Relaxed structures from a DFT study of interstitial N at the coincidence interface of tetragonal MoSi2(110) with Si-terminated 3C-SiC(111)

They can include metastable forms and reference structures, such as a clean host or a free molecule. Learned potentials proposed many of the starting structures, and made any amorphous part.

A slab (C36Mo24NSi84, net moment 1.8 μB), relaxed in r2SCAN with the first 30 atoms held:
145
Lattice="9.0347 0 0 4.4959 7.8367 0 0 0 34.61" pbc="T T F"
Si 11.976 5.209 14.015
Si 10.463 7.821 14.015
Si 9.02 0.008 14.079
Si 4.449 2.593 14.068
Si 10.499 2.619 14.06
Si 7.482 7.828 14.06
Si 7.46 2.6 14.18
Si 5.953 5.201 14.18
Si 8.967 5.21 14.155
C 2.943 1.721 14.632
C 11.991 6.961 14.568
C 5.921 1.676 14.744
C 4.386 4.327 14.744
C 7.457 4.336 14.736
C 10.523 4.35 14.737
C 8.995 6.988 14.737
C 9.022 1.736 14.808
C 5.981 6.987 14.808
Si 11.908 6.913 16.448
Si 2.877 1.683 16.521
Si 9.576 2.962 16.745
Si 7.32 6.857 16.745
Mo 5.128 0.347 16.794
Mo 0.604 0.366 16.828
Mo 2.838 4.3 16.794
Si 7.329 1.659 16.888
Si 5.136 2.991 16.867
Si 5.072 5.556 16.888
Si 9.637 5.598 16.912
Mo 7.377 4.289 16.978
N 8.98 1.732 5.29
Si 4.47 2.619 6.439
Si 5.954 5.209 6.45
Si 8.97 5.231 6.439
Si 7.473 7.819 6.44
Si 11.998 5.21 6.454
Si 10.459 7.823 6.458
Si 8.988 0.258 6.563
Si 7.704 2.474 6.565
Si 10.261 2.474 6.552
C 2.909 1.739 7.004
C 6.025 1.74 7.029
C 7.491 4.297 7.031
C 10.457 4.298 7.019
C 5.927 7 7.02
C 12.01 7 7.022
C 4.461 4.345 7.11
C 8.964 6.957 7.104
C 8.988 1.738 7.625
Si 2.94 1.73 8.967
Si 5.993 1.733 8.994
Si 4.461 4.344 9.004
Si 7.479 4.327 8.996
Si 10.462 4.325 8.985
Si 5.953 6.973 8.989
Si 8.962 6.954 8.991
Si 11.986 6.974 8.99
Si 8.986 1.736 9.343
C 4.462 0.869 9.592
C 2.945 3.465 9.611
C 5.972 3.472 9.648
C 4.455 6.093 9.626
C 7.455 6.076 9.621
C 10.475 6.078 9.594
C 1.504 0.838 9.73
C 7.44 0.838 9.741
C 8.969 3.524 9.759
Si 4.463 0.861 11.511
Si 2.947 3.468 11.515
Si 4.455 6.091 11.538
Si 10.467 6.077 11.515
Si 1.487 0.847 11.584
Si 7.457 0.846 11.599
Si 5.971 3.472 11.571
Si 8.961 3.503 11.623
Si 7.456 6.068 11.559
C 11.978 5.21 12.123
C 10.444 7.811 12.148
C 4.456 2.599 12.161
C 7.465 2.584 12.25
C 10.477 2.606 12.182
C 5.941 5.217 12.223
C 8.975 5.235 12.236
C 7.476 7.804 12.184
C 13.498 7.832 12.189
Si 1.71 1.006 18.998
Si 10.773 3.626 19.027
Si 8.492 7.565 19.027
Si 13.022 7.558 19.003
Si 6.227 0.985 19.062
Mo 3.975 2.319 19.076
Mo 8.501 2.322 19.104
Si 6.241 3.631 19.12
Si 3.939 4.936 19.063
Si 8.491 4.934 19.117
Mo 6.23 6.242 19.105
Mo 10.752 6.243 19.103
Mo 0.6 0.364 21.341
Mo 5.114 0.365 21.341
Si 2.861 1.673 21.312
Si 7.384 1.674 21.323
Si 5.088 2.963 21.323
Si 9.619 2.968 21.325
Mo 2.847 4.279 21.342
Si 5.112 5.596 21.323
Si 9.64 5.6 21.319
Si 7.347 6.891 21.325
Si 11.87 6.891 21.328
Mo 7.364 4.282 21.362
Si 1.719 1.012 23.586
Si 6.237 1.012 23.588
Mo 3.98 2.321 23.599
Mo 8.5 2.323 23.599
Si 6.241 3.631 23.596
Si 10.762 3.632 23.59
Si 3.968 4.931 23.588
Si 8.488 4.933 23.596
Mo 6.23 6.241 23.599
Mo 10.749 6.242 23.599
Si 8.492 7.552 23.59
Si 13.012 7.553 23.59
Mo 0.6 0.363 25.843
Mo 5.117 0.363 25.842
Mo 2.847 4.282 25.842
Mo 7.364 4.282 25.843
Si 2.87 1.678 25.874
Si 7.388 1.679 25.875
Si 5.092 2.965 25.875
Si 9.611 2.966 25.874
Si 5.119 5.597 25.875
Si 9.637 5.598 25.876
Si 7.341 6.885 25.874
Si 11.859 6.885 25.874
Mo 3.982 2.322 28.035
Mo 8.499 2.322 28.035
Mo 6.23 6.241 28.035
Mo 10.747 6.241 28.035
Si 1.699 1 28.109
Si 6.216 1 28.108
Si 6.264 3.644 28.109
Si 10.782 3.644 28.108
Si 3.947 4.918 28.109
Si 8.464 4.919 28.109
Si 8.512 7.563 28.108
Si 13.03 7.563 28.108

A slab (C36Mo24NSi84, net moment 8.6 μB), relaxed in r2SCAN with the first 30 atoms held:
145
Lattice="9.0347 0 0 4.4959 7.8367 0 0 0 34.61" pbc="T T F"
Si 11.976 5.209 14.015
Si 10.463 7.821 14.015
Si 9.02 0.008 14.079
Si 4.449 2.593 14.068
Si 10.499 2.619 14.06
Si 7.482 7.828 14.06
Si 7.46 2.6 14.18
Si 5.953 5.201 14.18
Si 8.967 5.21 14.155
C 2.943 1.721 14.632
C 11.991 6.961 14.568
C 5.921 1.676 14.744
C 4.386 4.327 14.744
C 7.457 4.336 14.736
C 10.523 4.35 14.737
C 8.995 6.988 14.737
C 9.022 1.736 14.808
C 5.981 6.987 14.808
Si 11.908 6.913 16.448
Si 2.877 1.683 16.521
Si 9.576 2.962 16.745
Si 7.32 6.857 16.745
Mo 5.128 0.347 16.794
Mo 0.604 0.366 16.828
Mo 2.838 4.3 16.794
Si 7.329 1.659 16.888
Si 5.136 2.991 16.867
Si 5.072 5.556 16.888
Si 9.637 5.598 16.912
Mo 7.377 4.289 16.978
Si 4.469 2.605 6.505
Si 7.475 2.604 6.509
Si 10.484 2.603 6.497
Si 5.964 5.213 6.509
Si 8.971 5.212 6.506
Si 11.987 5.212 6.515
Si 7.46 7.823 6.497
Si 10.472 7.828 6.515
Si 13.486 7.827 6.512
C 2.959 1.73 7.111
C 5.972 1.733 7.138
C 8.983 1.732 7.132
C 4.46 4.343 7.138
C 7.469 4.342 7.14
C 10.478 4.34 7.129
C 5.958 6.954 7.132
C 8.964 6.954 7.128
C 11.98 6.955 7.132
Si 2.958 1.73 9.01
Si 5.972 1.734 9.038
Si 8.982 1.734 9.032
Si 4.462 4.342 9.038
Si 7.467 4.341 9.039
Si 10.474 4.338 9.028
Si 5.959 6.953 9.032
Si 8.961 6.951 9.028
Si 11.979 6.955 9.033
C 4.46 0.86 9.647
C 2.951 3.466 9.647
C 10.468 6.08 9.649
C 1.459 0.862 9.651
C 7.481 0.86 9.663
C 5.968 3.473 9.685
C 8.97 3.472 9.678
C 4.455 6.086 9.663
C 7.46 6.077 9.678
Si 1.461 0.863 11.542
Si 4.463 0.858 11.535
Si 2.951 3.469 11.535
Si 10.466 6.078 11.539
Si 7.483 0.86 11.558
Si 5.969 3.474 11.591
Si 8.961 3.473 11.582
Si 4.456 6.087 11.558
Si 7.458 6.069 11.582
C 11.978 5.209 12.14
C 10.464 7.822 12.14
C 4.457 2.598 12.178
C 7.468 2.582 12.242
C 10.475 2.604 12.176
C 5.942 5.217 12.242
C 8.975 5.215 12.227
C 7.457 7.815 12.176
C 13.498 7.835 12.183
Si 1.71 1.007 18.998
Si 10.774 3.626 19.028
Si 8.492 7.565 19.028
Si 13.022 7.559 19.004
Si 6.227 0.985 19.063
Mo 3.975 2.32 19.073
Mo 8.5 2.322 19.104
Si 6.241 3.631 19.121
Si 3.939 4.936 19.063
Si 8.491 4.934 19.117
Mo 6.23 6.242 19.104
Mo 10.752 6.243 19.101
Mo 0.6 0.364 21.342
Mo 5.114 0.365 21.337
Si 2.862 1.674 21.314
Si 7.383 1.674 21.323
Si 5.087 2.962 21.325
Si 9.62 2.969 21.323
Mo 2.847 4.279 21.339
Si 5.112 5.597 21.321
Si 9.64 5.601 21.321
Si 7.348 6.892 21.326
Si 11.868 6.891 21.33
Mo 7.364 4.282 21.363
Si 1.72 1.014 23.589
Si 6.232 1.01 23.589
Mo 3.982 2.319 23.597
Mo 8.499 2.322 23.598
Si 6.239 3.632 23.6
Si 10.762 3.633 23.587
Si 3.967 4.931 23.585
Si 8.49 4.933 23.599
Mo 6.231 6.242 23.598
Mo 10.747 6.246 23.597
Si 8.496 7.555 23.591
Si 13.01 7.551 23.593
Mo 0.599 0.364 25.848
Mo 2.847 4.282 25.817
Mo 7.364 4.282 25.848
Mo 5.117 0.363 25.859
Si 2.869 1.682 25.888
Si 7.391 1.681 25.852
Si 5.089 2.968 25.888
Si 9.617 2.97 25.867
Si 5.112 5.594 25.868
Si 9.639 5.596 25.889
Si 7.338 6.883 25.851
Si 11.86 6.882 25.888
Mo 8.509 2.328 28.027
Mo 6.22 6.235 28.027
Si 1.689 0.998 28.132
Si 6.301 1.049 28.126
Mo 3.982 2.321 28.057
Si 6.272 3.652 28.132
Si 10.793 3.65 28.07
Si 3.937 4.912 28.07
Si 8.457 4.911 28.132
Mo 10.747 6.242 28.058
Si 8.428 7.514 28.125
Si 13.04 7.565 28.131
N 5.117 0.361 29.236
